Relaxed point defects in Ba4Sb4Se11 (Pnnm)

Each is one defect in a periodic cell, named by the atoms that it adds and removes. Nearby atoms may have rearranged, and its site needn't be the most stable one. Unless it was free, the lattice is the bulk crystal's, which may come from another functional.

Se in place of one Sb atom (Ba16Sb15Se45, charge -1), loosely relaxed in r2SCAN+rVV10:
76
Lattice="-8.901 0 0 0 0 -9.2316 0 -28.0168 0" pbc="T T T"
Se -3.547 -27.263 -9.164
Sb -3.395 -23.606 -9.201
Se -2.059 -21.442 -9.196
Se -6.248 -20.574 -9.208
Se -8.227 -19.154 -9.175
Sb -3.626 -12.271 -9.226
Se -5.699 -10.683 -9.203
Sb -5.571 -4.373 -9.227
Se -1.772 -3.545 -9.217
Sb -8.585 -2.012 -9.211
Se -1.639 -24.775 -7.366
Se -4.352 -14.038 -7.408
Se -7.308 -3.255 -7.321
Se -8.534 -9.105 -7.218
Ba -1.19 -15.724 -6.97
Ba -7.455 -12.367 -6.964
Ba -0.601 -5.872 -6.968
Ba -5.855 -26.363 -6.914
Ba -8.32 -22.107 -6.939
Ba -3.859 -19.774 -6.861
Ba -5.027 -8.178 -6.932
Ba -3.121 -1.679 -6.884
Se -0.446 -18.948 -6.808
Se -4.842 -23.125 -6.68
Se -4.077 -4.903 -6.664
Se -6.064 -17.176 -6.64
Se -0.055 -28.008 -6.453
Se -2.782 -10.743 -6.476
Se -7.58 -24.69 -4.668
Sb -4.85 -15.983 -4.657
Se -0.87 -13.194 -4.7
Se -3.568 -27.197 -4.622
Sb -0.779 -26.182 -4.585
Sb -3.339 -23.573 -4.572
Se -1.913 -21.468 -4.6
Se -6.426 -20.551 -4.606
Sb -7.766 -18.36 -4.583
Se -2.721 -17.441 -4.65
Se -7.926 -14.713 -4.556
Sb -4.07 -11.989 -4.604
Se -6.165 -10.445 -4.612
Sb -1.097 -9.615 -4.6
Se -2.423 -7.413 -4.632
Se -7.058 -6.67 -4.649
Sb -5.684 -4.49 -4.649
Se -1.342 -3.318 -4.572
Sb -8.164 -1.778 -4.627
Se -5.37 -0.852 -4.618
Se -8.893 -28.007 -2.766
Se -2.803 -10.704 -2.73
Se -5.983 -17.214 -2.643
Se -4.133 -4.873 -2.585
Se -4.894 -23.086 -2.528
Se -0.387 -18.957 -2.384
Ba -5.799 -26.309 -2.345
Ba -8.306 -22.096 -2.262
Ba -3.807 -19.795 -2.347
Ba -1.266 -15.688 -2.289
Ba -7.475 -12.329 -2.269
Ba -5.035 -8.15 -2.349
Ba -0.596 -5.85 -2.308
Ba -3.09 -1.642 -2.327
Se -8.488 -9.083 -2.045
Se -1.633 -24.739 -1.935
Se -4.38 -14.011 -1.852
Se -7.297 -3.231 -1.862
Se -5.392 -0.765 -0.073
Sb -0.378 -25.986 -0.042
Se -7.186 -24.473 -0.017
Se -2.974 -17.359 -0.031
Sb -5.142 -15.92 -0.021
Se -7.886 -14.816 -0.02
Se -0.825 -13.159 -0.028
Sb -1.187 -9.511 -0.029
Se -2.594 -7.328 -0.035
Se -6.878 -6.562 -0.012

Se in place of one Sb atom (Ba16Sb15Se45, charge -3), loosely relaxed in r2SCAN+rVV10:
76
Lattice="-8.901 0 0 0 0 -9.2316 0 -28.0168 0" pbc="T T T"
Sb -4.071 -23.057 -9.208
Se -2.104 -21.398 -9.224
Se -5.882 -21.094 -9.213
Se -3.071 -17.373 -9.21
Sb -5.216 -15.94 -9.212
Se -1.678 -3.48 -9.192
Sb -8.456 -1.969 -9.165
Se -3.578 -27.198 -9.006
Se -4.348 -13.987 -7.373
Se -1.66 -24.856 -7.323
Se -7.211 -3.312 -7.316
Se -8.486 -9.07 -7.232
Ba -8.351 -22.177 -6.972
Ba -1.014 -15.89 -7.029
Ba -7.387 -12.327 -7.014
Ba -0.55 -5.851 -6.979
Ba -5.904 -26.378 -6.863
Ba -3.908 -19.748 -6.854
Ba -4.977 -8.195 -6.942
Se -0.535 -19.083 -6.801
Se -6.158 -17.158 -6.769
Ba -3.099 -1.675 -6.85
Se -4.012 -4.929 -6.667
Se -4.901 -23.137 -6.497
Se -2.734 -10.742 -6.476
Se -0.049 -0.045 -6.469
Se -0.882 -13.116 -5.012
Sb -5.038 -15.95 -4.681
Se -2.364 -7.39 -4.652
Se -6.995 -6.66 -4.655
Se -3.533 -27.223 -4.606
Se -7.557 -24.685 -4.584
Sb -3.196 -23.629 -4.617
Se -1.886 -21.459 -4.628
Se -6.481 -20.524 -4.635
Sb -7.908 -18.397 -4.644
Se -2.866 -17.314 -4.641
Sb -3.966 -12.058 -4.574
Se -6.077 -10.489 -4.619
Sb -1.071 -9.617 -4.624
Sb -5.601 -4.48 -4.648
Se -1.309 -3.342 -4.565
Sb -8.162 -1.741 -4.647
Se -5.368 -0.858 -4.57
Sb -0.802 -26.104 -4.474
Se -8.022 -14.662 -4.441
Se -4.876 -23.041 -2.738
Se -2.729 -10.679 -2.731
Se -8.846 -0.043 -2.735
Se -6.14 -17.13 -2.595
Se -4.058 -4.888 -2.586
Se -0.493 -19.078 -2.505
Ba -3.883 -19.738 -2.367
Ba -4.977 -8.169 -2.376
Ba -5.71 -26.265 -2.298
Ba -7.522 -12.261 -2.289
Ba -0.548 -5.827 -2.31
Ba -3.017 -1.625 -2.315
Ba -8.303 -22.142 -2.237
Ba -1.128 -15.903 -2.152
Se -1.597 -24.802 -2.066
Se -8.453 -9.027 -2.056
Se -4.387 -13.994 -1.921
Se -7.217 -3.249 -1.841
Se -5.33 -0.804 -0.125
Sb -0.502 -26.012 -0.04
Se -7.239 -24.564 -0.005
Se -8.668 -18.7 -0.03
Se -7.812 -14.658 -0.036
Se -0.855 -13.118 -0.05
Sb -3.655 -12.33 -0.041
Se -5.665 -10.642 -0.023
Sb -1.136 -9.509 -0.038
Se -2.547 -7.314 -0.04
Se -6.813 -6.587 -0.031
Sb -5.521 -4.385 -0.006

Se in place of one Sb atom (Ba16Sb15Se45, charge -5), loosely relaxed in r2SCAN+rVV10:
76
Lattice="-8.901 0 0 0 0 -9.2316 0 -28.0168 0" pbc="T T T"
Se -3.523 -27.204 -9.204
Se -6.386 -20.692 -9.207
Sb -3.821 -12.301 -9.2
Sb -8.289 -2.021 -9.204
Se -5.285 -0.844 -9.23
Sb -7.726 -18.439 -9.069
Se -4.682 -17.029 -8.291
Se -1.657 -24.707 -7.351
Se -8.446 -8.957 -7.263
Ba -1.821 -15.737 -7.224
Se -4.619 -13.661 -7.131
Se -7.312 -3.239 -7.054
Ba -3.842 -19.818 -7.012
Se -0.416 -18.965 -7.05
Ba -7.648 -12.256 -6.983
Ba -5.048 -8.154 -6.983
Ba -0.598 -5.818 -7.01
Se -4.031 -4.869 -6.975
Ba -5.807 -26.366 -6.881
Ba -8.324 -22.172 -6.919
Ba -2.97 -1.632 -6.901
Se -8.854 -27.899 -6.629
Se -4.863 -23.101 -6.615
Se -2.734 -10.548 -6.531
Se -6.57 -16.982 -6.248
Se -8.244 -14.899 -5.094
Sb -0.669 -26.338 -4.658
Se -2.937 -17.513 -4.665
Sb -3.908 -12.065 -4.721
Se -6.083 -10.55 -4.656
Se -2.456 -7.273 -4.665
Se -6.971 -6.578 -4.68
Se -3.475 -27.196 -4.601
Se -7.563 -24.691 -4.634
Sb -3.292 -23.571 -4.604
Se -1.886 -21.398 -4.591
Se -6.498 -20.589 -4.612
Sb -1.175 -9.53 -4.586
Sb -5.498 -4.451 -4.644
Se -1.443 -3.389 -4.607
Sb -8.061 -2.119 -4.595
Se -5.32 -0.842 -4.635
Sb -7.907 -18.429 -4.386
Sb -5.031 -15.972 -4.417
Se -0.862 -13.022 -4.415
Se -2.764 -10.556 -2.745
Se -8.858 -27.895 -2.639
Se -4.907 -23.164 -2.572
Se -6.213 -17.307 -2.558
Ba -5.833 -26.395 -2.354
Ba -3.964 -19.9 -2.394
Ba -1.414 -15.588 -2.431
Ba -5.023 -8.139 -2.386
Se -4.036 -4.865 -2.364
Ba -8.336 -22.151 -2.256
Ba -7.398 -12.37 -2.257
Ba -0.561 -5.818 -2.332
Ba -2.989 -1.622 -2.326
Se -7.301 -3.207 -2.179
Se -8.389 -8.999 -2.096
Se -4.469 -13.843 -1.957
Se -1.654 -24.704 -1.881
Se -0.456 -18.86 -1.926
Se -2.747 -17.724 -0.396
Se -8.044 -14.903 -0.092
Sb -1.048 -9.522 -0.08
Se -2.527 -7.391 -0.091
Se -6.845 -6.453 -0.057
Sb -0.441 -26.151 -0.014
Se -7.213 -24.627 -0.009
Sb -3.301 -23.658 -0.024
Se -2.037 -21.445 -0.038
Se -0.93 -13.247 -0.037
Se -5.788 -10.587 -0.017
Sb -5.404 -4.335 -0.04
Se -1.575 -3.424 -0.012

Se in place of one Sb atom (Ba16Sb15Se45, charge -2, atomic moments summing to 0.6 μB), loosely relaxed in r2SCAN+rVV10:
76
Lattice="-8.901 0 0 0 0 -9.2316 0 -28.0168 0" pbc="T T T"
Sb -4.056 -23.069 -9.209
Se -2.098 -21.395 -9.218
Se -5.881 -21.097 -9.213
Se -8.469 -18.431 -9.204
Sb -5.224 -15.894 -9.211
Se -1.679 -3.483 -9.196
Sb -8.459 -1.973 -9.168
Se -3.584 -27.189 -9.03
Se -4.348 -14.041 -7.397
Se -1.674 -24.836 -7.336
Se -7.205 -3.304 -7.318
Se -8.506 -9.096 -7.221
Ba -8.332 -22.245 -6.96
Se -0.486 -19.074 -6.963
Ba -1.089 -15.862 -7.045
Ba -7.414 -12.344 -6.987
Ba -0.548 -5.833 -6.976
Ba -5.895 -26.385 -6.869
Ba -3.908 -19.78 -6.863
Ba -4.984 -8.17 -6.945
Ba -3.099 -1.668 -6.859
Se -6.186 -17.212 -6.664
Se -4.01 -4.932 -6.665
Se -4.849 -23.113 -6.486
Se -2.755 -10.776 -6.483
Se -0.048 -0.03 -6.474
Se -0.892 -13.184 -4.945
Se -2.824 -17.38 -4.656
Sb -4.977 -15.965 -4.696
Se -2.366 -7.415 -4.651
Se -7 -6.663 -4.656
Sb -8.158 -1.735 -4.658
Se -3.535 -27.199 -4.613
Se -7.562 -24.682 -4.592
Sb -3.124 -23.566 -4.61
Se -1.834 -21.351 -4.619
Se -6.479 -20.566 -4.623
Sb -7.882 -18.455 -4.616
Sb -4.014 -12.017 -4.581
Se -6.111 -10.462 -4.62
Sb -1.064 -9.62 -4.626
Sb -5.602 -4.481 -4.648
Se -1.305 -3.334 -4.574
Se -5.367 -0.842 -4.578
Sb -0.802 -26.12 -4.48
Se -8.027 -14.744 -4.436
Se -4.843 -23.048 -2.746
Se -6.171 -17.172 -2.708
Se -2.757 -10.712 -2.718
Se -8.844 -0.034 -2.743
Se -4.055 -4.894 -2.591
Ba -3.88 -19.779 -2.36
Ba -4.983 -8.149 -2.37
Ba -5.73 -26.292 -2.312
Se -0.429 -19.002 -2.288
Ba -7.548 -12.276 -2.313
Ba -0.546 -5.81 -2.315
Ba -3.017 -1.621 -2.322
Ba -8.292 -22.196 -2.244
Ba -1.26 -15.794 -2.187
Se -1.593 -24.796 -2.064
Se -8.466 -9.051 -2.06
Se -4.406 -14.05 -1.893
Se -7.213 -3.242 -1.844
Se -5.329 -0.804 -0.127
Sb -0.508 -26.007 -0.036
Se -7.233 -24.563 -0.011
Se -3.132 -17.384 -0.002
Se -7.852 -14.67 -0.046
Se -0.852 -13.103 -0.033
Sb -3.657 -12.309 -0.048
Se -5.69 -10.682 -0.015
Sb -1.157 -9.504 -0.04
Se -2.548 -7.313 -0.04
Se -6.825 -6.591 -0.033
Sb -5.525 -4.387 -0.009
